Relaxed point defects in AlGa3As4 (I-42m)

Each is one defect in a periodic cell, named by the atoms that it adds and removes. Nearby atoms may have rearranged, and its site needn't be the most stable one. Unless it was free, the lattice is the bulk crystal's, which may come from another functional.

One interstitial Ga atom (Al6As24Ga19, charge +3), relaxed in r2SCAN:
49
Lattice="2.835 -8.505 -5.6695 2.835 8.505 -5.6695 8.505 -2.835 5.6695" pbc="T T T"
Ga 5.705 -2.818 -8.478
Ga 8.5 0.009 -8.493
As 4.293 -4.213 -7.052
As 7.108 -1.405 -7.068
As 4.292 1.408 -7.096
Al 2.841 -2.84 -5.651
Al 8.524 -2.813 -5.68
Ga 5.703 0.01 -5.679
Al 2.971 2.841 -5.667
Al 2.849 -8.472 -5.631
Ga 5.656 -5.664 -5.641
As 7.101 -4.227 -4.269
As 4.253 -1.379 -4.268
As 9.967 -1.431 -4.272
As 7.084 1.44 -4.262
As 4.273 -7.073 -4.229
As 12.807 -4.232 -4.209
As 4.278 4.285 -4.223
Ga 8.542 0.013 -2.964
Ga 5.57 -2.908 -2.92
Ga 2.869 -5.667 -2.819
Ga 11.368 -2.815 -2.84
Ga 5.694 2.851 -2.85
Ga 8.397 -5.558 -2.718
Ga 2.934 -0.065 -2.718
As 9.917 -9.931 -1.373
As 7.091 -7.101 -1.397
As 4.26 -4.244 -1.381
As 9.976 -4.247 -1.418
As 1.419 -1.397 -1.368
As 7.09 -1.415 -1.425
As 9.98 1.442 -1.424
As 4.263 1.478 -1.406
As 7.084 4.27 -1.429
Ga 8.524 -8.486 0.009
Al 5.688 -5.673 -0.004
Ga 8.511 -2.937 0.004
Ga 2.859 -2.826 0.022
Al 5.577 0.004 0.024
Ga 8.503 0.06 0.01
Ga 8.539 2.982 0.009
As 9.95 -7.101 1.43
As 7.064 -4.249 1.442
As 9.934 -1.402 1.427
As 4.245 -1.421 1.457
As 7.083 1.455 1.461
Ga 8.629 -5.563 2.741
Ga 5.68 -2.811 2.858
Ga 8.513 0.018 2.99

One interstitial Ga atom (Al6As24Ga19, charge +1), relaxed in r2SCAN:
49
Lattice="2.835 -8.505 -5.6695 2.835 8.505 -5.6695 8.505 -2.835 5.6695" pbc="T T T"
Ga 5.691 -2.796 -8.512
Ga 8.455 0.042 -8.484
As 7.074 -1.394 -7.064
As 4.242 1.432 -7.087
As 4.332 -4.175 -7.004
Al 2.835 -8.491 -5.668
Ga 5.654 0.024 -5.666
Al 8.469 2.855 -5.683
Ga 5.633 5.683 -5.675
Ga 5.684 -5.654 -5.619
Al 2.851 -2.821 -5.626
Al 8.46 -2.812 -5.631
Ga 11.308 0.044 -5.647
As 12.769 -4.243 -4.267
As 9.919 -1.405 -4.255
As 7.072 1.44 -4.255
As 4.23 4.268 -4.256
As 4.223 -7.054 -4.246
As 7.075 -4.234 -4.205
As 4.249 -1.383 -4.233
Ga 11.37 -2.809 -2.871
Ga 8.509 0.028 -2.869
Ga 5.622 2.825 -2.862
Ga 8.484 -5.665 -2.825
Ga 2.814 -5.642 -2.827
Ga 5.639 -2.828 -2.826
Ga 2.823 -0.005 -2.825
Ga 11.335 2.844 -2.813
Ga 8.326 5.582 -2.729
As 10.013 -4.31 -1.482
As 7.105 -1.409 -1.458
As 9.876 -9.91 -1.378
As 7.064 -7.062 -1.406
As 4.223 -4.224 -1.404
As 1.4 -1.394 -1.414
As 9.905 1.43 -1.418
As 4.199 1.454 -1.427
As 6.971 4.181 -1.333
Ga 8.614 -2.923 -0.123
Al 5.621 0.052 -0.055
Al 11.332 0.019 -0.02
Ga 8.514 2.837 0.009
As 9.908 -7.06 1.426
As 7.069 -4.259 1.426
As 4.174 -1.379 1.426
As 9.943 -1.411 1.423
As 7.081 1.452 1.428
Ga 7.105 -1.461 1.466
Ga 8.588 0.124 2.956

One interstitial Ga atom (Al6As24Ga19, charge +2, atomic moments summing to 0.6 μB), relaxed in r2SCAN:
49
Lattice="2.835 -8.505 -5.6695 2.835 8.505 -5.6695 8.505 -2.835 5.6695" pbc="T T T"
Ga 5.705 -2.816 -8.488
Ga 8.507 0.013 -8.488
As 4.299 -4.214 -7.056
As 7.104 -1.401 -7.066
As 4.28 1.419 -7.089
Al 2.85 -2.833 -5.663
Al 8.517 -2.814 -5.671
Ga 5.689 0.009 -5.675
Al 2.943 2.845 -5.658
Al 2.853 -8.481 -5.639
Ga 5.669 -5.667 -5.648
As 7.102 -4.239 -4.262
As 4.257 -1.393 -4.263
As 9.957 -1.419 -4.267
As 7.075 1.446 -4.261
As 4.272 -7.074 -4.233
As 12.795 -4.223 -4.211
As 4.281 4.276 -4.222
Ga 5.594 -2.9 -2.912
Ga 8.529 0.02 -2.944
Ga 2.863 -5.665 -2.824
Ga 11.355 -2.812 -2.827
Ga 5.687 2.847 -2.827
Ga 8.424 -5.585 -2.742
Ga 2.927 -0.059 -2.737
As 7.059 -1.435 -1.453
As 9.921 -9.923 -1.373
As 7.086 -7.088 -1.388
As 4.258 -4.247 -1.394
As 9.957 -4.244 -1.411
As 1.433 -1.403 -1.37
As 4.272 1.456 -1.394
As 9.992 1.473 -1.445
As 7.087 4.284 -1.424
Ga 8.52 -8.482 0.011
Al 5.678 -5.665 0.004
Ga 8.508 -2.911 0.006
Ga 2.857 -2.833 0.019
Al 5.601 0.004 0.022
Ga 8.52 0.035 0.01
Ga 8.531 2.967 0.007
As 9.959 -7.092 1.417
As 7.075 -4.245 1.438
As 4.249 -1.415 1.45
As 9.968 -1.436 1.465
As 7.068 1.471 1.468
Ga 8.619 -5.581 2.759
Ga 5.686 -2.807 2.85
Ga 8.522 0.018 2.967

One interstitial Al atom (Al7As24Ga18, charge +3), relaxed in r2SCAN:
49
Lattice="2.835 -8.505 -5.6695 2.835 8.505 -5.6695 8.505 -2.835 5.6695" pbc="T T T"
Ga 5.703 -2.812 -8.482
Ga 8.501 0.01 -8.494
As 4.293 -4.213 -7.056
As 7.107 -1.402 -7.069
As 4.291 1.415 -7.093
Al 8.522 -2.809 -5.677
Ga 5.704 0.014 -5.68
Al 2.974 2.845 -5.659
Al 2.846 -8.471 -5.633
Ga 5.656 -5.663 -5.641
Al 2.844 -2.843 -5.648
As 7.111 -4.235 -4.268
As 4.263 -1.385 -4.271
As 9.96 -1.422 -4.266
As 7.083 1.445 -4.262
As 4.271 -7.073 -4.23
As 12.796 -4.225 -4.21
As 4.281 4.291 -4.221
Ga 8.533 0.018 -2.957
Ga 5.583 -2.911 -2.917
Ga 2.87 -5.664 -2.82
Ga 11.362 -2.807 -2.833
Ga 5.692 2.854 -2.843
Ga 8.419 -5.577 -2.729
Ga 2.934 -0.069 -2.729
As 9.915 -9.925 -1.376
As 7.092 -7.099 -1.401
As 4.262 -4.243 -1.383
As 9.977 -4.248 -1.415
As 1.418 -1.396 -1.368
As 7.089 -1.409 -1.415
As 9.961 1.441 -1.403
As 4.257 1.478 -1.409
As 7.084 4.28 -1.427
Ga 8.519 -8.482 0.011
Al 5.688 -5.672 -0.005
Ga 8.512 -2.944 0.011
Ga 2.859 -2.823 0.016
Al 5.568 0.007 0.016
Al 8.516 0.029 0.007
Ga 8.529 2.984 0.011
As 9.948 -7.101 1.431
As 7.064 -4.254 1.447
As 9.94 -1.405 1.428
As 7.095 1.438 1.433
As 4.244 -1.418 1.453
Ga 8.625 -5.577 2.755
Ga 5.679 -2.807 2.853
Ga 8.519 0.013 2.984

As in place of one Al atom (Al15As65Ga48, charge +2), relaxed in r2SCAN:
128
Lattice="0 -11.34 -11.3391 -11.34 0 -11.3391 11.34 0 -11.3391" pbc="T T T"
As -1.424 -9.914 -29.734
Ga 0 -11.338 -28.325
Al 2.831 -8.509 -28.338
As -4.251 -9.926 -26.926
As 1.42 -9.921 -26.926
As -1.412 -7.087 -26.926
Ga -2.829 -11.336 -25.508
Ga -0.001 -8.509 -25.508
Ga 5.661 -8.512 -25.51
Ga 2.832 -5.68 -25.51
As -7.06 -9.922 -24.096
As -1.413 -9.924 -24.093
As 4.248 -9.922 -24.096
As -4.251 -7.087 -24.086
As 1.42 -7.091 -24.096
As -1.413 -4.277 -24.095
Al -5.644 -11.339 -22.675
Ga -2.828 -8.507 -22.681
Ga 2.831 -8.51 -22.678
Al 0.004 -5.691 -22.674
Al 5.671 -5.669 -22.663
Ga 8.474 -8.475 -22.613
Ga 2.869 -2.862 -22.612
As -4.245 -9.919 -21.26
As 1.418 -9.924 -21.263
As 7.06 -9.917 -21.258
As -7.096 -7.098 -21.256
As -1.417 -7.091 -21.26
As 4.249 -7.091 -21.267
As 1.425 -4.276 -21.257
As -4.239 -4.241 -21.256
As -9.906 -9.905 -21.242
As -1.432 -1.431 -21.239
Ga 8.479 -11.273 -19.815
Ga -5.661 -8.508 -19.847
Ga 0.004 -8.509 -19.847
Ga 5.654 -8.49 -19.827
Ga 11.275 -8.48 -19.817
Ga -2.827 -5.674 -19.846
Ga 2.852 -5.683 -19.827
Ga 8.491 -5.655 -19.827
Ga 0.068 -2.857 -19.815
Ga 5.688 -2.849 -19.827
Ga 2.863 -0.062 -19.816
As -7.097 -9.915 -18.434
As -1.42 -9.919 -18.429
As 4.246 -9.924 -18.427
As -9.915 -7.101 -18.436
As -4.249 -7.086 -18.427
As 1.417 -7.091 -18.428
As 7.086 -7.086 -18.421
As -7.086 -4.254 -18.427
As 4.254 -4.251 -18.42
As -1.423 -4.237 -18.434
As -4.241 -1.425 -18.435
As 1.426 -1.42 -18.395
Ga 5.673 -11.326 -17.014
Al -2.83 -8.507 -17.013
Al 2.846 -8.493 -17.016
Al 8.491 -8.488 -16.987
Ga -5.668 -5.671 -17.013
Ga 0.013 -5.666 -17.014
Ga 5.671 -5.669 -17.007
Ga 11.329 -5.673 -17.014
Al -2.83 -2.829 -16.998
Al 2.85 -2.847 -16.987
Al 8.496 -2.845 -17.015
Ga 5.671 -0.012 -17.012
As -4.248 -9.915 -15.59
As 1.418 -9.923 -15.615
As -7.085 -7.087 -15.595
As -1.423 -7.087 -15.59
As 4.255 -7.085 -15.593
As -9.913 -4.253 -15.591
As -4.253 -4.253 -15.596
As 1.414 -4.252 -15.587
As 7.088 -4.253 -15.593
As -7.086 -1.425 -15.592
As -1.418 -1.417 -15.588
As 4.254 -1.412 -15.586
Ga 2.868 -11.28 -14.202
Ga 0.059 -8.476 -14.202
Ga 5.685 -8.488 -14.183
Ga -2.829 -5.66 -14.172
Ga 2.85 -5.657 -14.183
Ga 8.493 -5.682 -14.182
Ga 11.286 -2.865 -14.201
Ga -5.658 -2.829 -14.172
Ga 0.003 -2.83 -14.17
Ga 5.659 -2.85 -14.182
Ga 8.478 -0.059 -14.2
Ga 2.831 -0.003 -14.169
As -1.445 -9.895 -12.774
As -4.248 -7.093 -12.766
As 1.416 -7.063 -12.757
As -7.091 -4.247 -12.766
As -1.418 -4.248 -12.758
As -9.89 -1.444 -12.777
As -4.247 -1.417 -12.758
As 1.415 -1.415 -12.753
As 7.063 -1.416 -12.756
As 4.253 -4.253 -12.748
Ga 2.862 -8.479 -11.401
Ga 8.483 -2.859 -11.4
Al 5.672 -5.669 -11.338
Al -0.002 -5.647 -11.336
Ga -2.83 -2.83 -11.339
Ga 2.831 -2.832 -11.344
Al 0.001 0.001 -11.336
Al 5.647 0.001 -11.335
As -1.422 -7.061 -9.919
As -4.247 -4.248 -9.928
As 1.421 -4.248 -9.923
As -7.057 -1.42 -9.918
As -1.416 -1.417 -9.924
As 4.249 -1.421 -9.922
Ga 2.832 -5.664 -8.509
Ga -0.001 -2.833 -8.509
Ga 5.665 -2.832 -8.509
Ga -2.829 -0.001 -8.509
Ga 2.832 0 -8.509
As -1.415 -4.247 -7.088
As -4.244 -1.415 -7.088
As 1.422 -1.423 -7.091
Al 2.835 -2.834 -5.675
Ga 0.002 -0.001 -5.697
As -1.413 -1.417 -4.274
As 0.003 0 -0.011

As in place of one Ga atom (Al16As65Ga47, charge +2), relaxed in r2SCAN:
128
Lattice="0 -11.34 -11.3391 -11.34 0 -11.3391 11.34 0 -11.3391" pbc="T T T"
As -1.438 -9.899 -29.784
Al -2.864 -8.476 -28.285
As -4.279 -9.918 -26.929
As 1.429 -9.909 -26.903
As -1.422 -7.06 -26.93
Ga -2.865 -11.27 -25.478
Ga -0.067 -8.473 -25.481
As -7.088 -9.928 -24.097
As -1.421 -9.915 -24.06
As 4.247 -9.916 -24.101
As -4.255 -7.082 -24.088
As 1.424 -7.096 -24.101
As -1.41 -4.25 -24.096
Al -5.667 -11.327 -22.675
Ga -2.85 -8.487 -22.657
Ga 2.832 -8.51 -22.671
Al -5.669 -5.667 -22.67
Al -0.009 -5.671 -22.674
Al 0.002 -11.338 -22.65
As -9.917 -9.918 -21.286
As -4.249 -9.924 -21.254
As 1.422 -9.919 -21.255
As 7.094 -9.914 -21.256
As -7.086 -7.086 -21.261
As -1.412 -7.088 -21.253
As 4.254 -7.089 -21.264
As -4.25 -4.251 -21.26
As 1.43 -4.25 -21.258
As -1.417 -1.42 -21.283
Ga -8.468 -11.276 -19.874
Ga -5.655 -8.49 -19.85
Ga -0.057 -2.868 -19.871
Ga -2.864 -0.062 -19.869
Ga -2.827 -11.335 -19.837
Ga -0.001 -8.509 -19.836
Ga 5.661 -8.51 -19.839
Ga -2.845 -5.68 -19.849
Ga 2.835 -5.68 -19.839
As 1.447 -1.44 -18.452
As -7.065 -9.916 -18.421
As -1.416 -9.92 -18.42
As 4.247 -9.919 -18.425
As -9.918 -7.067 -18.421
As -4.246 -7.09 -18.416
As 1.423 -7.093 -18.426
As 7.095 -7.093 -18.435
As -1.417 -4.272 -18.42
As -7.091 -4.249 -18.415
As 4.248 -4.244 -18.434
As -4.272 -1.421 -18.421
Al -8.479 -8.479 -17.053
Al -2.855 -2.856 -17.054
Ga -5.643 -11.338 -17.009
Al -2.828 -8.507 -17.004
Al 2.831 -8.509 -17.002
Ga -5.667 -5.669 -17.014
Ga 0.005 -5.692 -17.008
Ga 5.672 -5.669 -16.994
As 0.005 -0.003 -17.015
Al 2.868 -2.859 -16.945
As -4.246 -9.92 -15.588
As 1.418 -9.925 -15.593
As -7.091 -7.093 -15.584
As -1.414 -7.089 -15.588
As 4.251 -7.09 -15.595
As -9.921 -4.251 -15.589
As 1.427 -4.277 -15.59
As -4.241 -4.244 -15.584
As 7.094 -4.248 -15.595
As -7.089 -1.419 -15.588
As -1.427 -1.426 -15.559
As 4.284 -1.419 -15.59
Ga -5.66 -8.506 -14.175
Ga 0.005 -8.509 -14.177
Ga 5.657 -8.49 -14.157
Ga -8.506 -5.664 -14.176
Ga -2.829 -5.675 -14.175
Ga 2.851 -5.682 -14.157
Ga 8.493 -5.656 -14.157
Ga -5.675 -2.834 -14.176
Ga 5.688 -2.846 -14.157
Ga 0.072 -2.863 -14.141
Ga 2.868 -0.064 -14.142
As -1.415 -9.922 -12.759
As -4.251 -7.084 -12.753
As 1.413 -7.088 -12.757
As -7.084 -4.255 -12.754
As 4.258 -4.253 -12.75
As -1.419 -4.241 -12.763
As -9.922 -1.418 -12.758
As -4.244 -1.423 -12.762
As 7.092 -1.41 -12.755
As 1.425 -1.418 -12.722
Ga 2.851 -8.49 -11.355
Ga 8.494 -2.847 -11.353
Ga -2.829 -8.509 -11.348
Al -5.668 -5.67 -11.335
Al 0.012 -5.666 -11.336
Ga -8.506 -2.832 -11.349
Ga -2.827 -2.829 -11.332
Ga 2.853 -2.849 -11.318
Al 5.67 -0.009 -11.334
As -1.424 -7.09 -9.919
As 1.416 -4.25 -9.915
As -4.249 -4.25 -9.926
As -7.087 -1.427 -9.92
As -1.417 -1.418 -9.917
As 4.254 -1.413 -9.915
Ga 0.064 -8.473 -8.533
Ga -2.83 -5.66 -8.502
Ga 2.849 -5.658 -8.51
Ga -5.656 -2.83 -8.5
Ga 0.005 -2.829 -8.498
Ga 5.66 -2.849 -8.51
Ga 2.831 -0.003 -8.497
As -1.421 -4.245 -7.088
As -4.243 -1.418 -7.087
As 1.418 -1.417 -7.081
Ga -0.001 -5.646 -5.671
Al -2.828 -2.829 -5.664
Al 2.831 -2.831 -5.666
Ga 0.002 0.001 -5.671
Ga 5.647 0 -5.67
As -1.413 -1.415 -4.254
Ga -0.001 -2.831 -2.839
Ga -2.827 -0.002 -2.838
Ga 2.832 0.001 -2.838
Al 0.002 0 -0.018

Ga in place of one As atom (Al16As63Ga49, charge -2), relaxed in r2SCAN:
128
Lattice="0 -11.34 -11.3391 -11.34 0 -11.3391 11.34 0 -11.3391" pbc="T T T"
Al 0.006 -11.33 -33.992
Ga -2.81 -11.335 -31.175
As -1.424 -9.901 -29.757
Al -2.835 -8.522 -28.35
As -4.252 -9.92 -26.935
As 1.416 -9.925 -26.945
As -1.418 -7.089 -26.94
Ga -8.504 -11.328 -25.477
Ga 2.831 -11.339 -25.52
Ga -5.671 -8.522 -25.512
Ga 0.002 -8.509 -25.521
Ga -2.835 -5.677 -25.515
As -7.083 -9.889 -24.093
As -1.419 -9.925 -24.096
As 4.256 -9.924 -24.097
As -4.257 -7.085 -24.095
As 1.413 -7.084 -24.094
As -1.422 -4.255 -24.099
Al -5.707 -11.339 -22.673
Al 5.675 -11.336 -22.672
Ga -2.843 -8.509 -22.677
Ga 2.836 -8.504 -22.681
Al -5.673 -5.671 -22.662
Al -0.001 -5.661 -22.674
Ga -2.849 -2.847 -22.67
Ga -8.562 -8.558 -22.605
Ga -9.947 -9.947 -21.309
As -4.265 -9.923 -21.26
As 1.416 -9.923 -21.263
As 7.097 -9.922 -21.264
As -7.073 -7.075 -21.276
As -1.42 -7.085 -21.263
As 4.255 -7.084 -21.265
As -4.259 -4.259 -21.259
As 1.412 -4.241 -21.263
As -1.446 -1.44 -21.281
Ga -8.588 -11.265 -19.905
Ga -11.261 -8.584 -19.905
Ga -5.698 -8.503 -19.834
Ga -0.004 -8.504 -19.842
Ga 5.677 -8.506 -19.847
Ga -8.497 -5.698 -19.833
Ga -2.839 -5.667 -19.834
Ga 2.83 -5.662 -19.847
Ga -5.668 -2.838 -19.834
Ga -0.003 -2.807 -19.838
As -7.09 -9.942 -18.42
As -1.423 -9.919 -18.42
As 4.251 -9.917 -18.42
As -9.94 -7.086 -18.421
As -4.251 -7.091 -18.422
As 1.416 -7.087 -18.423
As 7.093 -7.087 -18.427
As -7.092 -4.248 -18.419
As -1.418 -4.248 -18.424
As 4.248 -4.245 -18.426
As -4.25 -1.414 -18.426
As 1.434 -1.425 -18.418
Ga -5.675 -11.321 -17.016
Ga 0.002 -11.338 -17.003
Al -8.501 -8.5 -17.03
Al -2.837 -8.498 -16.997
Al 2.832 -8.503 -16.997
Ga -11.32 -5.675 -17.016
Ga -5.67 -5.67 -17.006
Ga -0.008 -5.668 -17.004
Ga 5.666 -5.672 -17.018
Al -8.499 -2.833 -16.996
Al -2.837 -2.834 -17.004
Al 2.815 -2.832 -17.009
Ga -5.669 -0.004 -17.004
Ga -0.009 -0.007 -17.036
As -4.254 -9.923 -15.596
As 1.416 -9.921 -15.585
As -7.091 -7.089 -15.59
As -1.411 -7.094 -15.582
As 4.254 -7.083 -15.591
As -9.924 -4.254 -15.597
As -4.253 -4.251 -15.586
As 1.417 -4.252 -15.597
As 7.088 -4.251 -15.598
As -7.094 -1.406 -15.581
As -1.418 -1.418 -15.59
As 4.253 -1.417 -15.6
Ga -2.841 -11.325 -14.179
Ga -5.663 -8.499 -14.175
Ga -8.502 -5.664 -14.175
Ga -2.833 -5.672 -14.167
Ga 2.818 -5.668 -14.174
Ga -11.327 -2.842 -14.179
Ga -5.674 -2.831 -14.167
Ga -0.005 -2.84 -14.174
Ga 5.668 -2.83 -14.175
Ga -2.843 -0.007 -14.175
Ga 0.009 -8.5 -14.137
As -1.43 -9.945 -12.767
As 1.449 -7.078 -12.756
As 4.257 -4.253 -12.758
As -9.95 -1.426 -12.769
As 1.416 -1.418 -12.753
As 7.085 -1.416 -12.756
As -4.249 -7.091 -12.745
As -1.41 -4.259 -12.746
As -7.095 -4.247 -12.747
As -4.263 -1.409 -12.744
Ga -2.801 -8.499 -11.333
Al -5.665 -5.661 -11.341
Al 0.001 -5.701 -11.335
Ga -8.507 -2.801 -11.335
Ga -2.842 -2.84 -11.344
Ga 2.833 -2.844 -11.336
Al -0.005 -0.003 -11.337
As -1.408 -7.093 -9.892
As -4.253 -4.252 -9.918
As 1.419 -4.264 -9.919
As -7.097 -1.41 -9.892
As -1.421 -1.42 -9.923
As 4.254 -1.419 -9.921
Ga -2.828 -5.675 -8.53
Ga -5.679 -2.83 -8.529
Ga 0.001 -2.843 -8.504
Ga -2.843 0.001 -8.504
Ga 2.838 0.001 -8.5
As -1.421 -4.258 -7.085
As -4.259 -1.422 -7.086
As 1.421 -1.421 -7.083
Al -2.832 -2.831 -5.676
As -1.42 -1.42 -4.253
